Relaxed point defects in GaSe3Pt (P-3m1)

Each is one defect in a periodic cell, named by the atoms that it adds and removes. Nearby atoms may have rearranged, and its site needn't be the most stable one. Unless it was free, the lattice is the bulk crystal's, which may come from another functional.

One interstitial Ga atom (Ga15Pt14Se42, charge -3), loosely relaxed in r2SCAN+rVV10:
71
Lattice="-7.4411 -6.4441 0 1.8603 -9.6662 0 -3.7205 0 19.3275" pbc="T T T"
Ga -4.252 -5.541 0.693
Ga -2.019 -9.561 0.95
Ga -2.472 -7.155 0.98
Ga -5.535 -15.878 1.085
Ga -5.504 -9.345 1.155
Ga -1.971 -3.04 1.225
Ga -3.695 -12.462 1.265
Ga -0.032 -6.268 1.574
Se -0.065 -10.434 2.18
Se -5.515 -7.178 2.281
Se 0.03 -3.951 2.326
Se -5.47 -13.768 2.382
Se -3.751 -10.348 2.51
Se -3.768 -3.911 2.579
Se -1.537 -7.229 3.227
Se -7.263 -12.695 5.523
Se -5.427 -9.525 5.529
Se -1.709 -9.537 5.506
Se -7.288 -6.281 5.502
Se -3.584 -6.271 5.49
Se -1.719 -3.046 5.516
Se -3.583 -12.708 5.553
Pt -7.295 -8.417 6.831
Pt -3.565 -8.419 6.808
Pt 0.148 -8.421 6.805
Pt -5.433 -5.198 6.833
Pt -1.716 -5.194 6.814
Pt -3.569 -1.979 6.85
Pt -5.425 -11.632 6.891
Se -5.418 -7.337 8.13
Se -1.714 -7.339 8.117
Se -1.717 -0.875 8.141
Se -5.46 -13.781 8.158
Se -7.319 -10.549 8.162
Se -3.504 -10.516 8.188
Se -3.574 -4.15 8.159
Se -5.778 -11.961 11.211
Se -7.608 -8.7 11.24
Se -3.904 -8.718 11.228
Se -5.776 -5.501 11.244
Se -2.022 -5.516 11.236
Se -3.872 -2.285 11.221
Se -7.614 -15.165 11.254
Pt -7.613 -10.862 12.544
Pt -3.892 -10.865 12.517
Pt -3.897 -4.42 12.536
Pt -5.756 -14.077 12.569
Pt -9.48 -7.637 12.568
Pt -5.755 -7.636 12.566
Pt -2.038 -7.646 12.562
Se -7.63 -12.982 13.866
Se -5.738 -9.797 13.851
Se -2.065 -9.798 13.866
Se -3.89 -6.55 13.874
Se -7.613 -6.547 13.878
Se -2.051 -3.356 13.854
Se -5.744 -3.322 13.855
Se -7.734 -15.16 16.538
Se -7.592 -9.012 16.596
Se -5.695 -12.209 16.777
Se -3.929 -8.764 17.008
Se -5.707 -5.624 16.996
Se -3.844 -2.37 17.035
Se -9.447 -12.144 17.258
Ga -7.846 -6.817 17.82
Ga -5.803 -10.078 17.922
Ga -1.926 -9.763 17.993
Ga -9.323 -9.853 18.105
Ga -5.762 -3.475 18.153
Ga -7.361 -13.313 18.257
Ga -3.99 -6.687 18.391

One interstitial Se atom (Ga14Pt14Se43, charge -2), relaxed in r2SCAN+rVV10:
71
Lattice="-7.4411 -6.4441 0 1.8603 -9.6662 0 -3.7205 0 19.3275" pbc="T T T"
Ga -3.728 -12.893 1.199
Ga -5.577 -9.672 1.208
Ga -1.852 -9.673 1.221
Ga -7.452 -6.458 1.186
Ga -3.72 -6.44 1.211
Ga -0.016 -6.445 1.182
Ga -1.858 -3.226 1.203
Se -5.599 -13.962 2.339
Se -3.719 -10.74 2.378
Se 0.01 -10.745 2.378
Se -5.586 -7.508 2.358
Se -1.861 -7.51 2.375
Se -3.726 -4.282 2.372
Se 0.003 -4.299 2.366
Se -3.804 -12.943 5.274
Se -1.756 -9.715 5.271
Se -5.562 -9.561 5.272
Se -1.846 -3.236 5.336
Se -7.436 -6.438 5.352
Se -3.714 -6.435 5.353
Se -0.006 -6.449 5.351
Pt -5.583 -11.768 6.569
Pt -7.437 -8.586 6.628
Pt -3.674 -8.594 6.575
Pt 0.004 -8.581 6.649
Pt -5.575 -5.36 6.646
Pt -3.741 -2.168 6.558
Pt -1.855 -5.362 6.656
Se -7.415 -10.715 7.948
Se -3.713 -10.725 7.88
Se -3.732 -4.258 7.948
Se -5.574 -13.894 7.959
Se -5.564 -7.515 7.966
Se -1.86 -7.52 7.962
Se -1.89 -1.083 7.955
Se -7.438 -6.447 9.661
Se -7.455 -15.041 11.357
Se -5.602 -11.845 11.373
Se -7.446 -8.665 11.362
Se -3.716 -8.594 11.364
Se -5.547 -5.363 11.365
Se -1.863 -5.386 11.441
Se -3.704 -2.189 11.376
Pt -5.58 -13.973 12.695
Pt -3.723 -10.754 12.666
Pt -9.302 -7.529 12.677
Pt -5.584 -7.531 12.669
Pt -1.902 -7.516 12.748
Pt -7.432 -10.792 12.753
Pt -3.696 -4.28 12.764
Se -5.569 -9.663 13.971
Se -1.865 -9.677 13.968
Se -9.211 -9.614 14.046
Se -7.442 -6.454 13.973
Se -3.822 -6.401 14.05
Se -5.59 -3.212 13.988
Se -7.454 -12.997 14.052
Se -9.301 -11.819 16.943
Se -3.718 -8.598 16.947
Se -5.595 -5.367 16.946
Se -3.711 -2.166 16.949
Se -5.582 -11.813 16.959
Se -7.422 -8.599 16.981
Se -9.298 -5.385 16.963
Ga -7.443 -12.888 18.115
Ga -9.292 -9.668 18.123
Ga -5.562 -9.664 18.139
Ga -1.862 -9.675 18.111
Ga -7.434 -6.438 18.136
Ga -3.731 -6.434 18.101
Ga -5.578 -3.218 18.12

One interstitial Se atom (Ga14Pt14Se43, charge -1, atomic moments summing to 0.7 μB), loosely relaxed in r2SCAN+rVV10:
71
Lattice="-7.4411 -6.4441 0 1.8603 -9.6662 0 -3.7205 0 19.3275" pbc="T T T"
Ga -3.72 -12.884 1.202
Ga -5.566 -9.663 1.209
Ga -1.848 -9.666 1.211
Ga -7.437 -6.437 1.196
Ga -3.71 -6.439 1.209
Ga -0.006 -6.437 1.2
Ga -1.851 -3.22 1.203
Se -5.583 -13.944 2.362
Se -3.708 -10.73 2.38
Se 0.018 -10.733 2.369
Se -5.576 -7.499 2.362
Se -1.853 -7.509 2.379
Se -3.716 -4.278 2.367
Se 0.012 -4.284 2.37
Se -3.698 -12.841 5.309
Se -1.686 -9.645 5.304
Se -5.487 -9.504 5.28
Se -7.358 -6.358 5.353
Se -3.631 -6.358 5.353
Se 0.068 -6.372 5.355
Se -1.782 -3.154 5.365
Pt -5.508 -11.688 6.577
Pt -7.351 -8.504 6.637
Pt -3.591 -8.519 6.577
Pt -5.497 -5.281 6.647
Pt -3.672 -2.091 6.618
Pt 0.09 -8.498 6.663
Pt -1.776 -5.288 6.67
Se -3.649 -10.639 7.911
Se -5.453 -7.449 7.939
Se -5.496 -13.799 7.953
Se -7.338 -10.637 7.958
Se -1.783 -7.444 7.972
Se -3.655 -4.198 7.973
Se -1.762 -0.976 7.987
Se -7.44 -6.446 9.661
Se -5.678 -5.47 11.336
Se -3.783 -2.248 11.349
Se -7.565 -15.108 11.384
Se -5.681 -11.919 11.363
Se -7.522 -8.757 11.37
Se -3.795 -8.671 11.351
Se -1.93 -5.472 11.411
Pt -5.668 -14.05 12.686
Pt -7.512 -10.869 12.745
Pt -3.801 -10.827 12.654
Pt -9.383 -7.61 12.675
Pt -5.665 -7.615 12.66
Pt -1.986 -7.593 12.743
Pt -3.768 -4.355 12.703
Se -7.533 -13.052 14.043
Se -1.947 -9.754 13.968
Se -9.322 -9.717 14.013
Se -5.646 -9.741 13.967
Se -7.521 -6.532 13.968
Se -3.89 -6.467 14.018
Se -5.657 -3.294 13.959
Se -9.311 -11.834 16.945
Se -3.724 -8.608 16.943
Se -5.597 -5.382 16.949
Se -5.584 -11.828 16.953
Se -7.44 -8.61 16.962
Se -9.305 -5.39 16.96
Se -3.721 -2.172 16.954
Ga -7.447 -12.893 18.115
Ga -9.3 -9.679 18.121
Ga -5.575 -9.673 18.122
Ga -1.867 -9.678 18.113
Ga -3.736 -6.451 18.111
Ga -7.443 -6.449 18.127
Ga -5.584 -3.232 18.12

Pt in place of one Ga atom (Ga13Pt15Se42, charge -1), relaxed in r2SCAN+rVV10:
70
Lattice="-7.4411 -6.4441 0 1.8603 -9.6662 0 -3.7205 0 19.3275" pbc="T T T"
Ga -3.674 -12.82 1.203
Ga -5.579 -9.733 1.22
Ga -1.916 -9.663 1.225
Ga -3.643 -6.502 1.182
Ga 0.016 -6.376 1.208
Ga -1.94 -3.278 1.189
Pt -7.525 -6.456 1.477
Se -5.47 -7.58 2.237
Se -5.538 -13.818 2.265
Se -0.172 -10.851 2.313
Se -3.747 -10.72 2.446
Se -1.776 -7.515 2.383
Se -3.777 -4.367 2.357
Se -0.064 -4.234 2.386
Se -3.721 -12.903 5.429
Se -5.589 -9.667 5.435
Se -1.855 -9.678 5.435
Se -7.445 -6.454 5.425
Se -3.732 -6.462 5.424
Se 0.005 -6.458 5.426
Se -1.867 -3.225 5.43
Pt -5.583 -11.816 6.735
Pt -7.45 -8.586 6.742
Pt -3.724 -8.593 6.739
Pt 0.001 -8.594 6.741
Pt -5.59 -5.374 6.736
Pt -1.865 -5.372 6.729
Pt -3.724 -2.149 6.743
Se -7.449 -10.732 8.046
Se -1.864 -7.507 8.049
Se -3.727 -4.292 8.047
Se -5.583 -13.95 8.057
Se -3.729 -10.731 8.056
Se -5.586 -7.51 8.056
Se -1.872 -1.06 8.064
Se -7.429 -15.042 11.245
Se -3.719 -8.597 11.247
Se -5.575 -5.376 11.244
Se -3.717 -2.159 11.246
Se -5.582 -11.816 11.255
Se -7.437 -8.608 11.254
Se -1.846 -5.372 11.253
Pt -5.575 -13.957 12.564
Pt -7.437 -10.738 12.583
Pt -3.716 -10.736 12.561
Pt -9.3 -7.515 12.56
Pt -5.58 -7.513 12.563
Pt -1.855 -7.515 12.559
Pt -3.716 -4.296 12.563
Se -7.438 -12.89 13.877
Se -1.858 -9.653 13.869
Se -9.31 -9.647 13.877
Se -5.567 -9.644 13.878
Se -7.449 -6.427 13.87
Se -3.718 -6.443 13.868
Se -5.57 -3.204 13.871
Se -9.29 -11.832 16.893
Se -5.561 -11.802 16.897
Se -7.441 -8.609 16.909
Se -5.559 -5.382 16.857
Se -3.65 -8.628 17.094
Se -9.338 -5.402 17.099
Se -3.701 -2.089 17.08
Ga -7.408 -12.837 18.114
Ga -9.277 -9.708 18.125
Ga -5.602 -9.662 18.13
Ga -7.375 -6.454 18.098
Ga -3.715 -6.405 18.115
Ga -5.591 -3.25 18.097
Ga -1.837 -9.665 18.456

Pt in place of one Ga atom (Ga13Pt15Se42, charge -3), loosely relaxed in r2SCAN+rVV10:
70
Lattice="-7.4411 -6.4441 0 1.8603 -9.6662 0 -3.7205 0 19.3275" pbc="T T T"
Ga -1.5 -2.806 1.125
Ga -3.753 -12.902 1.207
Ga -5.948 -9.261 1.177
Pt -7.454 -7.107 1.21
Ga 0.127 -6.47 1.254
Ga -1.851 -9.745 1.357
Ga -3.782 -6.405 1.357
Se -5.504 -14.222 2.188
Se -3.934 -10.677 2.198
Se -3.589 -4.14 2.182
Se -1.8 -7.494 2.342
Se -0.031 -4.315 2.452
Se -0.198 -10.733 2.789
Se -5.394 -7.472 2.797
Se -3.715 -12.908 5.327
Se -7.438 -6.453 5.342
Se -5.57 -9.689 5.358
Se -1.875 -9.678 5.355
Se -3.693 -6.452 5.368
Se 0.019 -6.464 5.369
Se -1.852 -3.26 5.367
Pt -5.564 -11.826 6.673
Pt -7.434 -8.597 6.662
Pt -3.723 -8.594 6.681
Pt 0 -8.609 6.668
Pt -5.578 -5.374 6.658
Pt -1.842 -5.381 6.699
Pt -3.72 -2.159 6.653
Se -5.582 -13.978 7.99
Se -7.398 -10.718 8.009
Se -3.713 -10.734 7.985
Se -5.601 -7.494 7.998
Se -1.862 -7.525 8.01
Se -3.719 -4.285 7.985
Se -1.86 -1.079 7.985
Se -7.459 -15.07 11.275
Se -5.573 -11.85 11.265
Se -7.449 -8.613 11.273
Se -3.719 -8.631 11.277
Se -5.572 -5.394 11.274
Se -1.865 -5.392 11.272
Se -3.724 -2.176 11.289
Pt -5.584 -13.983 12.588
Pt -7.439 -10.754 12.586
Pt -3.724 -10.76 12.607
Pt -9.31 -7.532 12.607
Pt -5.586 -7.531 12.594
Pt -1.871 -7.533 12.597
Pt -3.725 -4.313 12.607
Se -7.444 -12.896 13.9
Se -9.289 -9.676 13.91
Se -5.591 -9.668 13.91
Se -1.872 -9.662 13.919
Se -7.45 -6.451 13.916
Se -3.733 -6.453 13.915
Se -5.598 -3.241 13.914
Se -3.718 -2.239 16.696
Se -9.314 -11.88 16.912
Se -5.577 -11.862 16.953
Se -3.704 -8.664 17
Se -9.322 -5.464 16.957
Se -5.634 -5.487 17.049
Se -7.408 -8.679 17.071
Ga -7.453 -12.963 18.117
Ga -9.397 -9.703 18.099
Ga -5.506 -3.247 18.065
Ga -5.505 -9.748 18.243
Ga -3.697 -6.501 18.161
Ga -3.718 -0.225 18.222
Ga -7.534 -6.525 18.254

Pt in place of one Ga atom (Ga13Pt15Se42, charge -2, atomic moments summing to 0.7 μB), loosely relaxed in r2SCAN+rVV10:
70
Lattice="-7.4411 -6.4441 0 1.8603 -9.6662 0 -3.7205 0 19.3275" pbc="T T T"
Ga -1.563 -2.895 1.15
Ga -3.729 -12.925 1.248
Ga -5.888 -9.375 1.156
Ga -1.946 -9.703 1.304
Pt -7.501 -7.114 1.278
Ga 0.124 -6.471 1.274
Ga -3.695 -6.405 1.276
Se -5.51 -14.161 2.25
Se -3.915 -10.717 2.249
Se -3.608 -4.213 2.243
Se -1.795 -7.494 2.358
Se -0.029 -4.303 2.455
Se -5.37 -7.499 2.592
Se -0.267 -10.741 2.656
Se -3.717 -12.905 5.372
Se -5.581 -9.676 5.406
Se -1.873 -9.679 5.408
Se -7.445 -6.456 5.398
Se -3.718 -6.457 5.4
Se 0.012 -6.461 5.397
Se -1.862 -3.237 5.409
Pt -5.572 -11.822 6.706
Pt -7.443 -8.594 6.715
Pt -3.729 -8.593 6.719
Pt -0.003 -8.599 6.711
Pt -5.584 -5.371 6.702
Pt -1.857 -5.377 6.712
Pt -3.727 -2.155 6.709
Se -5.58 -13.963 8.024
Se -7.431 -10.736 8.031
Se -3.727 -10.734 8.029
Se -5.596 -7.498 8.037
Se -1.865 -7.512 8.034
Se -3.724 -4.29 8.024
Se -1.868 -1.067 8.033
Se -7.449 -15.069 11.234
Se -5.573 -11.848 11.233
Se -7.442 -8.622 11.241
Se -3.719 -8.627 11.236
Se -5.574 -5.4 11.236
Se -1.858 -5.393 11.236
Se -3.721 -2.179 11.245
Pt -5.581 -13.984 12.55
Pt -7.438 -10.76 12.554
Pt -3.722 -10.76 12.562
Pt -9.305 -7.537 12.56
Pt -5.579 -7.537 12.556
Pt -1.865 -7.535 12.553
Pt -3.722 -4.317 12.562
Se -7.442 -12.904 13.863
Se -9.296 -9.68 13.868
Se -5.581 -9.674 13.874
Se -1.865 -9.667 13.868
Se -7.446 -6.454 13.869
Se -3.725 -6.458 13.873
Se -5.589 -3.239 13.869
Se -3.719 -2.204 16.761
Se -9.294 -11.868 16.942
Se -5.577 -11.858 16.97
Se -7.415 -8.651 16.995
Se -9.335 -5.455 17.029
Se -5.585 -5.452 16.999
Se -3.672 -8.665 17.072
Ga -9.362 -9.683 18.08
Ga -5.516 -3.24 18.084
Ga -7.441 -12.94 18.165
Ga -5.555 -9.722 18.212
Ga -7.461 -6.504 18.192
Ga -3.69 -6.474 18.182
Ga -3.701 -0.213 18.281

Ga in place of one Pt atom (Ga15Pt13Se42, charge -1), loosely relaxed in r2SCAN+rVV10:
70
Lattice="-7.4411 -6.4441 0 1.8603 -9.6662 0 -3.7205 0 19.3275" pbc="T T T"
Ga -3.727 -12.889 1.209
Ga -5.587 -9.67 1.196
Ga -1.867 -9.668 1.18
Ga -7.451 -6.45 1.206
Ga -3.724 -6.448 1.206
Ga -0.001 -6.447 1.196
Ga -1.868 -3.226 1.194
Se -5.586 -13.958 2.377
Se -3.723 -10.724 2.364
Se -0.016 -10.739 2.359
Se -5.587 -7.515 2.372
Se -1.856 -7.517 2.359
Se -3.723 -4.29 2.374
Se -0.006 -4.289 2.368
Se -3.709 -12.844 5.476
Se -5.581 -9.674 5.503
Se -1.855 -9.662 5.492
Se -7.488 -6.487 5.468
Se -3.68 -6.473 5.469
Se 0.006 -6.452 5.499
Se -1.857 -3.231 5.501
Pt -5.579 -11.815 6.808
Pt -7.433 -8.594 6.812
Pt -3.719 -8.591 6.809
Pt 0.002 -8.589 6.808
Ga -5.578 -5.373 6.831
Pt -1.855 -5.366 6.81
Pt -3.719 -2.146 6.806
Se -7.44 -10.742 8.126
Se -3.713 -10.733 8.114
Se -1.864 -7.507 8.117
Se -1.855 -1.057 8.117
Se -5.641 -13.914 8.177
Se -5.585 -7.595 8.171
Se -3.641 -4.234 8.178
Se -7.446 -15.05 11.193
Se -5.574 -11.821 11.19
Se -7.445 -8.598 11.19
Se -3.718 -8.602 11.199
Se -5.58 -5.381 11.188
Se -1.866 -5.385 11.191
Se -3.726 -2.155 11.198
Pt -5.583 -13.962 12.498
Pt -7.443 -10.74 12.499
Pt -3.724 -10.739 12.516
Pt -9.305 -7.52 12.51
Pt -5.585 -7.518 12.504
Pt -1.862 -7.519 12.512
Pt -3.724 -4.299 12.504
Se -7.439 -12.877 13.808
Se -9.304 -9.663 13.81
Se -5.593 -9.656 13.813
Se -1.86 -9.655 13.823
Se -7.447 -6.433 13.81
Se -3.725 -6.436 13.814
Se -5.588 -3.215 13.813
Se -9.296 -11.818 16.922
Se -5.581 -11.825 16.925
Se -7.442 -8.592 16.921
Se -3.716 -8.595 16.923
Se -9.302 -5.374 16.934
Se -5.578 -5.38 16.927
Se -3.719 -2.154 16.924
Ga -7.441 -12.883 18.112
Ga -9.297 -9.663 18.102
Ga -5.58 -9.663 18.092
Ga -1.86 -9.665 18.109
Ga -7.439 -6.44 18.111
Ga -3.711 -6.438 18.103
Ga -5.577 -3.222 18.102

Ga in place of one Se atom (Ga15Pt14Se41, charge +1), relaxed in r2SCAN+rVV10:
70
Lattice="-7.4411 -6.4441 0 1.8603 -9.6662 0 -3.7205 0 19.3275" pbc="T T T"
Ga -3.72 -12.903 1.296
Ga -5.571 -9.665 1.291
Ga -1.843 -9.67 1.293
Ga 0.014 -6.453 1.304
Ga -7.437 -6.443 1.28
Ga -3.724 -6.445 1.295
Ga -1.844 -3.225 1.301
Se -5.572 -13.973 2.499
Se -3.707 -10.737 2.455
Se 0.024 -10.729 2.489
Se -5.589 -7.504 2.485
Se -1.857 -7.511 2.462
Se -3.71 -4.289 2.466
Se 0.018 -4.292 2.471
Se -3.692 -12.915 5.532
Se -5.567 -9.731 5.506
Se -1.88 -9.681 5.508
Se -0.014 -6.466 5.526
Se -3.687 -6.449 5.548
Se -1.868 -3.294 5.53
Ga -7.408 -6.459 5.719
Pt -5.575 -11.858 6.841
Pt -7.451 -8.685 6.763
Pt -3.735 -8.608 6.839
Pt -0.044 -8.6 6.788
Pt -5.528 -5.377 6.81
Pt -3.708 -2.157 6.832
Pt -1.844 -5.403 6.895
Se -5.573 -14.028 8.085
Se -3.72 -10.757 8.133
Se -5.635 -7.538 8.073
Se -1.827 -1.074 8.065
Se -7.408 -10.862 8.222
Se -1.957 -7.513 8.217
Se -3.594 -4.208 8.251
Se -5.629 -11.804 11.049
Se -1.897 -5.365 11.05
Se -3.755 -2.147 11.047
Se -7.476 -15.02 11.058
Se -7.469 -8.576 11.054
Se -3.744 -8.575 11.057
Se -5.619 -5.361 11.057
Pt -5.62 -13.942 12.357
Pt -7.477 -10.718 12.352
Pt -3.756 -10.726 12.352
Pt -9.334 -7.5 12.353
Pt -5.613 -7.494 12.36
Pt -1.895 -7.498 12.365
Pt -3.76 -4.277 12.356
Se -7.481 -12.856 13.673
Se -9.339 -9.64 13.665
Se -5.621 -9.641 13.668
Se -1.903 -9.649 13.666
Se -7.48 -6.418 13.671
Se -3.757 -6.413 13.675
Se -5.621 -3.196 13.669
Se -9.293 -11.818 17.013
Se -5.574 -11.827 17.019
Se -7.428 -8.601 17.015
Se -3.713 -8.594 17.005
Se -9.293 -5.378 17
Se -5.572 -5.377 17.038
Se -3.714 -2.153 17.003
Ga -7.438 -12.894 18.191
Ga -9.294 -9.657 18.187
Ga -5.563 -9.667 18.188
Ga -1.851 -9.66 18.175
Ga -7.442 -6.446 18.193
Ga -3.7 -6.444 18.199
Ga -5.566 -3.21 18.198

Ga in place of one Se atom (Ga15Pt14Se41, charge -1), loosely relaxed in r2SCAN+rVV10:
70
Lattice="-7.4411 -6.4441 0 1.8603 -9.6662 0 -3.7205 0 19.3275" pbc="T T T"
Ga -7.447 -6.449 1.242
Ga -3.736 -12.905 1.27
Ga -5.588 -9.669 1.267
Ga -1.853 -9.671 1.273
Ga 0.005 -6.458 1.275
Ga -3.738 -6.448 1.272
Ga -1.856 -3.221 1.271
Se -3.721 -10.74 2.423
Se -1.868 -7.511 2.43
Se -3.722 -4.288 2.429
Se 0 -4.296 2.434
Se -5.584 -13.983 2.462
Se 0.016 -10.729 2.457
Se -5.604 -7.509 2.45
Se -3.699 -12.899 5.437
Se -5.587 -9.733 5.429
Se -1.891 -9.652 5.418
Se -3.719 -6.439 5.448
Se -0.029 -6.439 5.442
Se -1.872 -3.269 5.429
Ga -7.449 -6.47 5.688
Pt -7.451 -8.675 6.681
Pt -3.747 -8.598 6.736
Pt -0.047 -8.565 6.694
Pt -5.551 -5.356 6.712
Pt -3.716 -2.137 6.725
Pt -5.58 -11.849 6.751
Pt -1.87 -5.374 6.771
Se -5.586 -14.015 8.017
Se -3.721 -10.738 8.048
Se -5.638 -7.514 7.989
Se -1.83 -1.052 7.971
Se -2.003 -7.464 8.144
Se -7.435 -10.905 8.161
Se -3.589 -4.178 8.165
Se -7.449 -15.041 11.164
Se -5.578 -11.819 11.171
Se -7.444 -8.596 11.163
Se -3.734 -8.601 11.17
Se -5.589 -5.374 11.166
Se -1.868 -5.373 11.16
Se -3.737 -2.147 11.17
Pt -5.587 -13.961 12.482
Pt -7.448 -10.735 12.477
Pt -3.731 -10.736 12.496
Pt -9.308 -7.512 12.477
Pt -5.591 -7.512 12.485
Pt -1.87 -7.514 12.478
Pt -3.73 -4.289 12.478
Se -7.456 -12.873 13.785
Se -9.309 -9.653 13.783
Se -1.865 -9.652 13.796
Se -5.595 -9.645 13.802
Se -7.455 -6.432 13.795
Se -3.726 -6.425 13.787
Se -5.596 -3.213 13.802
Se -9.3 -11.817 16.991
Se -5.585 -11.824 17
Se -7.434 -8.6 16.997
Se -3.723 -8.596 16.982
Se -9.297 -5.376 16.981
Se -5.58 -5.38 17.019
Se -3.719 -2.159 16.979
Ga -1.859 -9.665 18.146
Ga -7.449 -12.893 18.173
Ga -9.299 -9.66 18.17
Ga -5.571 -9.665 18.176
Ga -7.45 -6.446 18.178
Ga -3.707 -6.446 18.177
Ga -5.576 -3.211 18.175

Se in place of one Ga atom (Ga13Pt14Se43, charge -1), loosely relaxed in r2SCAN+rVV10:
70
Lattice="-7.4411 -6.4441 0 1.8603 -9.6662 0 -3.7205 0 19.3275" pbc="T T T"
Se -5.661 -15.985 0.536
Ga -1.828 -9.558 1.146
Ga -1.785 -3.206 1.171
Ga -3.82 -12.946 1.425
Ga -5.552 -9.485 1.412
Ga -3.819 -6.488 1.43
Ga 0.16 -6.516 1.373
Se 0.24 -10.554 2.075
Se -3.593 -10.693 2.35
Se -1.804 -7.485 2.421
Se -3.645 -4.21 2.409
Se 0.006 -4.247 2.398
Se -5.408 -7.566 2.83
Se -5.559 -13.723 2.85
Se -5.539 -9.654 5.445
Se -1.786 -9.646 5.443
Se -7.411 -6.412 5.441
Se -3.651 -6.385 5.442
Se -3.66 -12.828 5.461
Se 0.03 -6.388 5.475
Se -1.818 -3.165 5.47
Pt -3.672 -8.544 6.72
Pt -5.536 -5.319 6.738
Pt -5.534 -11.77 6.771
Pt -7.39 -8.542 6.759
Pt 0.046 -8.542 6.762
Pt -1.822 -5.31 6.788
Pt -3.671 -2.093 6.786
Se -5.515 -7.459 8.041
Se -5.533 -13.928 8.08
Se -7.377 -10.673 8.093
Se -3.682 -10.664 8.067
Se -1.833 -7.458 8.064
Se -3.711 -4.231 8.088
Se -1.792 -1.002 8.089
Se -7.501 -15.061 11.199
Se -5.621 -11.844 11.186
Se -7.486 -8.607 11.195
Se -3.773 -8.615 11.207
Se -5.631 -5.402 11.199
Se -1.921 -5.4 11.187
Se -3.77 -2.16 11.194
Pt -5.634 -13.979 12.505
Pt -7.491 -10.758 12.488
Pt -3.776 -10.756 12.515
Pt -9.35 -7.533 12.514
Pt -5.631 -7.533 12.525
Pt -1.914 -7.526 12.517
Pt -3.774 -4.304 12.502
Se -7.492 -12.886 13.814
Se -9.342 -9.682 13.806
Se -5.651 -9.687 13.817
Se -1.912 -9.67 13.819
Se -7.494 -6.445 13.827
Se -3.774 -6.426 13.823
Se -5.646 -3.236 13.816
Se -3.956 -8.533 16.706
Se -3.805 -2.414 16.762
Se -5.73 -11.907 17.049
Se -7.601 -8.619 16.989
Se -9.383 -5.404 16.974
Se -9.374 -11.837 17.092
Se -5.698 -5.511 17.129
Ga -2.131 -9.835 17.546
Ga -5.673 -9.661 18.061
Ga -5.658 -3.287 18.11
Ga -7.592 -12.975 18.314
Ga -9.407 -9.645 18.278
Ga -3.746 -6.557 18.255
Ga -7.614 -6.528 18.305

Se in place of one Ga atom (Ga13Pt14Se43, charge -3), loosely relaxed in r2SCAN+rVV10:
70
Lattice="-7.4411 -6.4441 0 1.8603 -9.6662 0 -3.7205 0 19.3275" pbc="T T T"
Se -7.338 -6.437 0.434
Ga -3.845 -13.04 1.349
Ga -1.674 -9.695 1.353
Ga -5.641 -9.5 1.356
Ga -3.91 -6.505 1.362
Ga 0.14 -6.548 1.389
Ga -1.819 -3.006 1.371
Se -3.715 -10.742 2.223
Se -1.86 -7.49 2.382
Se -3.703 -4.299 2.372
Se -0.021 -4.274 2.409
Se -5.57 -13.818 2.806
Se -0.134 -10.777 2.809
Se -5.454 -7.601 2.812
Se -3.704 -12.886 5.394
Se -5.555 -9.69 5.402
Se -1.861 -9.689 5.401
Se -7.428 -6.463 5.388
Se -3.689 -6.457 5.427
Se -0.005 -6.448 5.427
Se -1.852 -3.258 5.432
Pt -5.567 -11.826 6.722
Pt -7.426 -8.599 6.71
Pt -3.714 -8.599 6.726
Pt 0.009 -8.603 6.709
Pt -5.572 -5.367 6.707
Pt -3.706 -2.152 6.729
Pt -1.848 -5.373 6.773
Se -5.579 -13.988 8.04
Se -3.713 -10.738 8.034
Se -5.593 -7.488 8.041
Se -1.822 -1.057 8.039
Se -7.394 -10.719 8.065
Se -1.857 -7.534 8.055
Se -3.736 -4.273 8.06
Se -7.467 -15.053 11.21
Se -5.586 -11.836 11.198
Se -7.447 -8.59 11.195
Se -3.722 -8.612 11.215
Se -5.592 -5.381 11.213
Se -1.892 -5.388 11.198
Se -3.728 -2.145 11.208
Pt -5.6 -13.966 12.527
Pt -7.455 -10.742 12.498
Pt -3.738 -10.75 12.534
Pt -9.309 -7.522 12.532
Pt -5.591 -7.519 12.527
Pt -1.875 -7.511 12.538
Pt -3.734 -4.288 12.53
Se -7.454 -12.863 13.838
Se -9.291 -9.663 13.836
Se -5.613 -9.665 13.834
Se -1.876 -9.658 13.838
Se -7.442 -6.441 13.847
Se -3.745 -6.417 13.849
Se -5.609 -3.227 13.848
Se -3.853 -8.497 16.735
Se -9.147 -5.299 16.702
Se -3.744 -2.318 16.723
Se -9.295 -11.807 17.075
Se -5.602 -11.822 17.094
Se -7.431 -8.618 17.092
Se -5.575 -5.376 17.259
Ga -1.848 -9.664 17.516
Ga -7.491 -13.005 18.236
Ga -9.38 -9.581 18.233
Ga -5.464 -9.645 18.237
Ga -7.572 -6.451 18.251
Ga -3.643 -6.537 18.274
Ga -5.527 -3.104 18.259
